Relaxed point defects in BaSrO2 (R-3m)

Each is one defect in a periodic cell, named by the atoms that it adds and removes. Nearby atoms may have rearranged, and its site needn't be the most stable one. Unless it was free, the lattice is the bulk crystal's, which may come from another functional.

N in place of one O atom (Ba12NO23Sr12, charge -1), relaxed in r2SCAN:
48
Lattice="-7.5527 2.1803 -6.2075 -1.8882 -7.631 -6.2075 -9.4409 1.0901 6.2075" pbc="T T T"
Sr -9.436 -3.286 -9.308
O -5.624 -5.46 -7.879
O -11.343 -2.152 -7.886
O -7.541 -2.137 -7.876
N -9.442 -5.447 -7.789
Ba -15.093 -4.357 -6.211
Ba -11.329 -4.362 -6.243
Ba -7.557 -4.36 -6.249
Ba -9.45 -1.108 -6.222
O -3.792 -6.526 -4.588
O -16.982 -3.265 -4.587
O -11.351 -0.01 -4.575
O -7.55 -0.022 -4.591
O -7.538 -6.545 -4.528
O -9.439 -3.254 -4.53
O -13.257 -3.243 -4.512
O -5.619 -3.241 -4.518
Sr -13.213 -5.443 -3.116
Sr -9.441 -5.448 -3.132
Sr -5.668 -5.438 -3.117
Sr -15.108 -2.177 -3.104
Sr -11.33 -2.185 -3.116
Sr -7.549 -2.182 -3.116
Sr -3.771 -2.174 -3.109
Sr -13.226 1.095 -3.115
Sr -9.424 1.102 -3.112
Sr -5.684 1.104 -3.101
O -11.325 -4.363 -1.657
O -7.558 -4.362 -1.674
O -13.204 -1.082 -1.652
O -9.461 -1.12 -1.688
O -5.648 -1.116 -1.677
O -1.885 -1.086 -1.65
O -15.104 2.19 -1.656
O -11.366 2.181 -1.691
Ba -13.219 -3.255 -0.002
Ba -9.434 -3.259 -0.004
Ba -5.673 -3.274 -0.005
Ba -15.095 -0.003 -0.004
Ba -11.302 0.02 -0.014
Ba -7.555 0.007 -0.037
Ba -3.798 0.007 -0.014
O -11.314 -2.153 1.63
O -13.19 1.092 1.63
O -7.551 -2.225 1.693
O -9.446 1.09 1.685
Sr -9.431 -1.087 3.095
Ba -9.444 1.089 6.199

N in place of one O atom (Ba12NO23Sr12, charge +1, atomic moments summing to 1.4 μB), loosely relaxed in r2SCAN:
48
Lattice="-7.5527 2.1803 -6.2075 -1.8882 -7.631 -6.2075 -9.4409 1.0901 6.2075" pbc="T T T"
Ba -9.451 -5.448 -12.387
Sr -9.452 -3.144 -9.375
N -9.381 -5.42 -7.908
O -5.665 -5.45 -7.883
O -11.329 -2.157 -7.884
O -7.559 -2.177 -7.883
Ba -15.113 -4.35 -6.24
Ba -9.438 -1.1 -6.223
Ba -11.394 -4.318 -6.131
Ba -7.502 -4.328 -6.139
O -7.557 -6.535 -4.563
O -13.203 -3.274 -4.569
O -9.442 -3.279 -4.561
O -5.711 -3.296 -4.586
O -3.769 -6.544 -4.534
O -17.003 -3.276 -4.53
O -11.319 0.012 -4.535
O -7.549 0.015 -4.539
Sr -9.53 1.038 -3.172
Sr -5.558 1.016 -3.164
Sr -13.201 -5.468 -3.097
Sr -5.649 -5.472 -3.092
Sr -9.432 -5.447 -3.095
Sr -15.127 -2.188 -3.107
Sr -11.331 -2.18 -3.103
Sr -3.767 -2.17 -3.117
Sr -7.566 -2.148 -3.097
Sr -13.225 1.095 -3.099
O -11.333 -4.354 -1.666
O -7.547 -4.351 -1.651
O -13.222 -1.091 -1.674
O -9.44 -1.067 -1.659
O -5.649 -1.102 -1.674
O -1.891 -1.094 -1.673
O -15.108 2.177 -1.659
O -11.311 2.171 -1.663
Ba -13.215 -3.268 -0.04
Ba -9.442 -3.282 -0.03
Ba -5.655 -3.266 -0.025
Ba -15.102 -0.001 -0.041
Ba -11.333 -0.001 -0.002
Ba -3.782 0.012 -0.024
Ba -7.552 -0.066 0.077
O -7.549 -2.157 1.63
O -13.208 1.084 1.645
O -9.422 1.106 1.639
O -11.333 -2.169 1.651
Sr -9.445 -1.062 3.106

N in place of one O atom (Ba12NO23Sr12, charge +3), loosely relaxed in r2SCAN:
48
Lattice="-7.5527 2.1803 -6.2075 -1.8882 -7.631 -6.2075 -9.4409 1.0901 6.2075" pbc="T T T"
Sr -9.694 -2.883 -9.319
O -8.4 -4.848 -9.146
N -9.172 -5.295 -8.227
O -5.67 -5.463 -7.959
O -7.567 -2.178 -7.959
O -11.386 -2.105 -7.848
Ba -15.005 -4.41 -6.361
Ba -11.334 -4.301 -6.15
Ba -7.475 -4.315 -6.195
Ba -9.407 -1.083 -6.187
O -7.548 -6.53 -4.6
O -13.231 -3.29 -4.58
O -9.425 -3.272 -4.595
O -5.686 -3.281 -4.621
O -3.729 -6.496 -4.532
O -11.261 0.041 -4.527
O -7.489 0.022 -4.537
Sr -13.175 -5.447 -3.152
Sr -9.48 1.065 -3.198
Sr -9.429 -5.447 -3.139
Sr -5.699 -5.43 -3.129
Sr -11.317 -2.162 -3.145
Sr -7.551 -2.214 -3.126
Sr -3.761 -2.17 -3.129
Sr -15.002 -2.118 -3.057
Sr -5.456 0.678 -3.106
Sr -13.196 1.096 -3.134
O -11.294 -4.354 -1.655
O -13.235 -1.1 -1.733
O -9.397 -1.114 -1.673
O -1.838 -1.063 -1.655
O -15.089 2.208 -1.65
O -11.32 2.234 -1.67
O -7.579 -4.372 -1.633
O -5.625 -1.176 -1.638
Ba -13.218 -3.279 -0.08
Ba -9.432 -3.157 -0.147
Ba -15.111 0.002 -0.081
Ba -0.073 -0.035 -0.089
Ba -5.65 -3.263 -0.009
Ba -11.319 0.006 -0.04
Ba -3.748 0.029 0.018
Ba -7.512 -0.035 0.051
O -7.571 -2.179 1.629
O -11.332 -2.121 1.584
O -13.168 1.062 1.584
O -9.393 1.118 1.57
Sr -9.417 -1.055 3.049

N in place of one O atom (Ba12NO23Sr12, atomic moments summing to 0.7 μB), loosely relaxed in r2SCAN:
48
Lattice="-7.5527 2.1803 -6.2075 -1.8882 -7.631 -6.2075 -9.4409 1.0901 6.2075" pbc="T T T"
Sr -9.449 -3.201 -9.35
O -5.654 -5.456 -7.879
O -7.555 -2.165 -7.883
O -11.344 -2.146 -7.878
N -9.381 -5.419 -7.84
Ba -7.581 -4.374 -6.22
Ba -15.109 -4.35 -6.218
Ba -11.381 -4.332 -6.172
Ba -9.432 -1.094 -6.224
Ba -7.56 2.173 -6.202
O -3.768 -6.539 -4.555
O -16.984 -3.256 -4.581
O -5.694 -3.285 -4.589
O -7.549 -6.558 -4.543
O -13.225 -3.251 -4.525
O -9.459 -3.255 -4.548
O -11.31 0.01 -4.539
O -7.551 0.008 -4.547
Sr -5.604 1.055 -3.151
Sr -13.213 -5.451 -3.098
Sr -9.441 -5.446 -3.128
Sr -5.659 -5.449 -3.123
Sr -15.101 -2.178 -3.119
Sr -11.33 -2.172 -3.087
Sr -7.553 -2.181 -3.123
Sr -3.772 -2.174 -3.115
Sr -13.214 1.086 -3.096
Sr -9.469 1.083 -3.129
O -11.325 -4.363 -1.659
O -7.548 -4.359 -1.669
O -13.214 -1.084 -1.651
O -9.425 -1.074 -1.679
O -5.649 -1.113 -1.674
O -1.894 -1.091 -1.667
O -15.101 2.191 -1.662
O -11.32 2.187 -1.676
Ba -13.232 -3.264 -0.023
Ba -9.436 -3.27 -0.021
Ba -5.678 -3.274 -0.009
Ba -7.556 -0.058 0.045
Ba -15.115 -0.009 -0.022
Ba -11.319 0.003 -0.012
Ba -3.78 0.01 -0.015
O -11.321 -2.156 1.636
O -13.191 1.084 1.63
O -7.546 -2.199 1.681
O -9.443 1.094 1.663
Sr -9.438 -1.078 3.11

N in place of one O atom (Ba12NO23Sr12, charge +2, atomic moments summing to 0.7 μB), loosely relaxed in r2SCAN:
48
Lattice="-7.5527 2.1803 -6.2075 -1.8882 -7.631 -6.2075 -9.4409 1.0901 6.2075" pbc="T T T"
O -8.559 -4.94 -9.323
Sr -9.667 -2.906 -9.3
N -9.244 -5.335 -8.206
O -5.617 -5.463 -7.937
O -7.541 -2.135 -7.935
O -11.402 -2.116 -7.844
Ba -15.001 -4.405 -6.349
Ba -7.486 -4.325 -6.28
Ba -11.32 -4.325 -6.179
Ba -9.417 -1.076 -6.196
O -7.556 -6.528 -4.592
O -3.795 -6.486 -4.58
O -13.232 -3.28 -4.576
O -9.429 -3.275 -4.597
O -5.646 -3.256 -4.587
O -7.515 -0.046 -4.579
O -11.276 0.029 -4.519
Sr -5.69 -5.42 -3.154
Sr -9.435 1.094 -3.188
Sr -13.165 -5.431 -3.132
Sr -9.427 -5.436 -3.141
Sr -11.31 -2.168 -3.142
Sr -7.541 -2.219 -3.147
Sr -3.762 -2.174 -3.122
Sr -15.002 -2.119 -3.058
Sr -5.466 0.714 -3.092
Sr -13.196 1.097 -3.141
O -13.226 -1.096 -1.746
O -9.41 -1.121 -1.665
O -11.341 2.226 -1.667
O -11.278 -4.364 -1.635
O -7.578 -4.378 -1.635
O -5.642 -1.185 -1.638
O -1.806 -1.038 -1.616
O -15.081 2.233 -1.638
Ba -13.206 -3.265 -0.061
Ba -9.425 -3.159 -0.145
Ba -15.096 0.013 -0.066
Ba -5.651 -3.26 -0.002
Ba -11.314 0.013 -0.033
Ba -7.514 -0.009 0.024
Ba -3.756 0.016 0.017
Ba -0.022 -0.014 -0.014
O -7.573 -2.185 1.632
O -11.306 -2.109 1.598
O -13.147 1.075 1.6
O -9.396 1.112 1.579
Sr -9.403 -1.055 3.083
